Relaxed crystal structures

Zr4TiC5 (R-3m), relaxed in r2SCAN:
{"group": "R-3m", "cell": {"a": 3.286, "c": 40.112}, "sites": [["Ti", "3a", 0, 0, 0], ["Zr", "6c", 0, 0, 0.3975], ["Zr", "6c", 0, 0, 0.2008], ["C", "6c", 0, 0, 0.0984], ["C", "6c", 0, 0, 0.3031], ["C", "3b", 0, 0, 0.5]]}

Zr4TiC5 (R-3m), relaxed in PBEsol:
{"group": "R-3m", "cell": {"a": 3.256, "c": 39.76}, "sites": [["Ti", "3a", 0, 0, 0], ["Zr", "6c", 0, 0, 0.3975], ["Zr", "6c", 0, 0, 0.2008], ["C", "6c", 0, 0, 0.0984], ["C", "6c", 0, 0, 0.3032], ["C", "3b", 0, 0, 0.5]]}

Zr4TiC5 (C2/m), relaxed in r2SCAN:
{"group": "C2/m", "cell": {"a": 10.883, "b": 3.287, "c": 8.041, "beta": 119.46}, "sites": [["Ti", "2a", 0, 0, 0], ["Zr", "4i", 0.7989, 0, 0.1967], ["Zr", "4i", 0.5995, 0, 0.3966], ["C", "4i", 0.1958, 0, 0.292], ["C", "4i", 0.4042, 0, 0.0957], ["C", "2c", 0, 0, 0.5]]}

Zr4TiC5 (R-3m), relaxed in r2SCAN:
{"group": "R-3m", "cell": {"a": 3.286, "c": 80.195}, "sites": [["Ti", "6c", 0, 0, 0.3483], ["Zr", "6c", 0, 0, 0.0471], ["Zr", "6c", 0, 0, 0.1496], ["Zr", "6c", 0, 0, 0.2521], ["Zr", "6c", 0, 0, 0.4487], ["C", "3a", 0, 0, 0], ["C", "6c", 0, 0, 0.0984], ["C", "6c", 0, 0, 0.2008], ["C", "6c", 0, 0, 0.3032], ["C", "6c", 0, 0, 0.3975], ["C", "3b", 0, 0, 0.5]]}
